Relaxed structures from a DFT study of these cases:
- Sb in place of one Si atom in the top plane of the Si-terminated C54-TiSi2(111) surface; axes a < b < c
- Sb in place of one Si atom 0.6 Å below the Si-terminated C54-TiSi2(111) surface; axes a < b < c
- Sb in place of one Si atom 3.1 Å below the Si-terminated C54-TiSi2(111) surface; axes a < b < c
- Sb in place of one Si atom 4.4 Å below the Si-terminated C54-TiSi2(111) surface; axes a < b < c

They can include metastable forms, forms that only their symmetry keeps from distorting, and reference structures, such as a clean host or a free molecule. Many lattices were held, and may come from another functional. Learned potentials proposed many of the starting structures, and made any amorphous part.

A slab (1 Sb, 35 Si and 18 Ti atoms), relaxed in rev-vdW-DF2 with the first 15 atoms held:
54
Lattice="7.6399 0 0 -3.5942 8.9087 0 0 0 24.4" pbc="T T F"
Si 1.923 2.756 5.5
Si -1.822 5.725 5.5
Si 2.073 8.695 5.5
Si 4.988 2.775 6.434
Si 1.243 5.744 6.434
Si -2.502 8.714 6.434
Ti 3.425 0.784 6.756
Ti -0.319 3.754 6.756
Ti 3.576 6.724 6.756
Ti 6.49 0.804 7.689
Ti 2.746 3.773 7.689
Ti -0.999 6.743 7.689
Si 1.183 1.783 8.011
Si 5.079 4.752 8.011
Si 1.334 7.722 8.011
Si 4.257 1.819 8.93
Si 0.51 4.801 8.929
Si 4.412 7.764 8.93
Si -1.105 2.859 9.212
Si 2.788 5.829 9.215
Si -0.954 8.792 9.214
Si 1.943 2.853 10.141
Si 2.101 8.793 10.144
Si -1.806 5.84 10.151
Ti 0.395 0.862 10.509
Ti 4.281 3.828 10.502
Ti 0.538 6.806 10.51
Ti 3.439 0.905 11.4
Ti -0.311 3.878 11.422
Ti 3.587 6.847 11.428
Si 5.779 1.842 11.71
Si 2.035 4.807 11.719
Si -1.701 7.804 11.754
Si 1.235 1.917 12.699
Si 5.131 4.87 12.695
Si 1.383 7.867 12.71
Si 3.51 2.931 12.955
Si -0.247 5.91 12.999
Si 3.677 8.868 12.985
Si -1.048 2.943 13.747
Si 2.818 5.911 13.749
Si -0.882 8.878 13.895
Ti 5.032 0.98 14.337
Ti -2.497 6.879 14.318
Ti 1.263 3.938 14.359
Ti 4.348 3.952 15.127
Ti 0.457 0.99 15.163
Ti 0.592 6.947 15.164
Si 2.802 1.973 15.38
Si -0.986 5.042 15.48
Si 2.923 7.99 15.463
Si 6.485 2.707 16.106
Si 2.73 5.656 16.105
Sb -1.251 8.403 16.671

A slab (1 Sb, 35 Si and 18 Ti atoms), relaxed in rev-vdW-DF2 with the first 15 atoms held:
54
Lattice="7.6399 0 0 -3.5942 8.9087 0 0 0 24.4" pbc="T T F"
Si 1.923 2.756 5.5
Si -1.822 5.725 5.5
Si 2.073 8.695 5.5
Si 4.988 2.775 6.434
Si 1.243 5.744 6.434
Si -2.502 8.714 6.434
Ti 3.425 0.784 6.756
Ti -0.319 3.754 6.756
Ti 3.576 6.724 6.756
Ti 6.49 0.804 7.689
Ti 2.746 3.773 7.689
Ti -0.999 6.743 7.689
Si 1.183 1.783 8.011
Si 5.079 4.752 8.011
Si 1.334 7.722 8.011
Si 4.262 1.827 8.926
Si 0.516 4.799 8.931
Si 4.408 7.77 8.928
Si -1.102 2.856 9.211
Si 2.792 5.832 9.215
Si -0.955 8.797 9.212
Si 1.948 2.849 10.135
Si -1.798 5.83 10.139
Si 2.098 8.796 10.142
Ti 0.39 0.861 10.514
Ti 4.283 3.836 10.498
Ti 0.542 6.806 10.516
Ti 3.443 0.901 11.415
Ti -0.316 3.886 11.41
Ti 3.587 6.852 11.432
Si 5.781 1.845 11.71
Si 2.035 4.807 11.716
Si -1.712 7.785 11.728
Si 1.244 1.93 12.68
Si 5.135 4.894 12.7
Si 1.394 7.855 12.729
Si 3.516 2.931 12.971
Si -0.229 5.899 12.999
Si 3.67 8.9 13.027
Si -1.04 2.934 13.74
Si 2.82 5.917 13.717
Si -0.899 8.893 13.753
Ti 5.016 0.983 14.315
Ti 1.28 3.931 14.363
Ti -2.493 6.92 14.367
Ti 0.519 1.077 15.147
Ti 4.42 3.954 15.107
Ti 0.641 6.959 15.159
Si 2.837 2.086 15.47
Si -0.958 5.105 15.458
Si 2.794 5.611 16.028
Si -1.09 2.772 16.111
Si -0.99 8.661 16.105
Sb 2.85 8.266 16.281

A slab (1 Sb, 35 Si and 18 Ti atoms), relaxed in rev-vdW-DF2 with the first 15 atoms held:
54
Lattice="7.6399 0 0 -3.5942 8.9087 0 0 0 24.4" pbc="T T F"
Si 1.923 2.756 5.5
Si -1.822 5.725 5.5
Si 2.073 8.695 5.5
Si 4.988 2.775 6.434
Si 1.243 5.744 6.434
Si -2.502 8.714 6.434
Ti 3.425 0.784 6.756
Ti -0.319 3.754 6.756
Ti 3.576 6.724 6.756
Ti 6.49 0.804 7.689
Ti 2.746 3.773 7.689
Ti -0.999 6.743 7.689
Si 1.183 1.783 8.011
Si 5.079 4.752 8.011
Si 1.334 7.722 8.011
Si 4.261 1.834 8.931
Si 0.515 4.794 8.924
Si 4.411 7.772 8.933
Si -1.1 2.864 9.207
Si 2.787 5.828 9.2
Si -0.947 8.802 9.218
Si 1.952 2.863 10.132
Si -1.787 5.811 10.129
Si 2.092 8.801 10.143
Ti 0.401 0.884 10.509
Ti 4.275 3.853 10.51
Ti 0.545 6.791 10.508
Ti 3.426 0.912 11.445
Ti -0.315 3.875 11.429
Ti 3.586 6.797 11.404
Si 5.728 1.921 11.681
Si 2.021 4.808 11.725
Si -1.656 7.736 11.699
Si 1.316 2.041 12.688
Si 5.125 4.897 12.713
Si 1.221 7.803 12.733
Si 3.558 2.938 13.034
Si -0.253 5.84 13.061
Sb 3.644 8.871 13.068
Si -1.062 2.971 13.802
Si 2.835 5.89 13.762
Si -0.941 8.898 13.79
Ti 4.971 0.971 14.406
Ti 1.283 3.949 14.42
Ti -2.46 6.871 14.429
Ti 4.405 4.017 15.167
Ti 0.651 6.972 15.175
Ti 0.512 1.085 15.286
Si 2.824 2.14 15.562
Si -0.929 5.092 15.571
Si 2.914 8.143 15.803
Si 2.831 5.767 16.116
Si 6.493 2.756 16.18
Si -0.934 8.701 16.153

A slab (1 Sb, 35 Si and 18 Ti atoms), relaxed in rev-vdW-DF2 with the first 15 atoms held:
54
Lattice="7.6399 0 0 -3.5942 8.9087 0 0 0 24.4" pbc="T T F"
Si 1.923 2.756 5.5
Si -1.822 5.725 5.5
Si 2.073 8.695 5.5
Si 4.988 2.775 6.434
Si 1.243 5.744 6.434
Si -2.502 8.714 6.434
Ti 3.425 0.784 6.756
Ti -0.319 3.754 6.756
Ti 3.576 6.724 6.756
Ti 6.49 0.804 7.689
Ti 2.746 3.773 7.689
Ti -0.999 6.743 7.689
Si 1.183 1.783 8.011
Si 5.079 4.752 8.011
Si 1.334 7.722 8.011
Si 4.286 1.82 8.921
Si 0.515 4.807 8.927
Si 4.43 7.791 8.925
Si -1.085 2.852 9.221
Si 2.817 5.878 9.164
Si -0.936 8.795 9.221
Si 2.003 2.745 10.068
Si -1.811 5.839 10.157
Si 2.098 8.804 10.152
Ti 0.394 0.853 10.544
Ti 4.325 3.804 10.528
Ti 0.528 6.826 10.518
Ti 3.44 0.91 11.444
Ti -0.391 3.866 11.446
Ti 3.617 6.912 11.438
Si 5.786 1.815 11.763
Sb 2.044 4.798 11.79
Si -1.692 7.798 11.76
Si 1.388 7.865 12.744
Si 1.242 1.891 12.765
Si 5.116 4.874 12.774
Si 3.579 2.827 13.125
Si -0.319 5.944 13.057
Si 3.669 8.876 13.061
Si 2.719 0 13.805
Si -1.044 2.951 13.802
Si 2.884 6.043 13.96
Ti 5.05 0.956 14.444
Ti -2.428 6.931 14.426
Ti 1.291 3.936 14.453
Ti 0.502 1.023 15.198
Ti 4.379 4.014 15.215
Ti 0.653 6.973 15.189
Si 2.817 2.112 15.601
Si -0.927 5.08 15.57
Si 2.98 8.023 15.607
Si -1.102 2.747 16.163
Si -0.944 8.682 16.166
Si 2.737 5.661 16.284
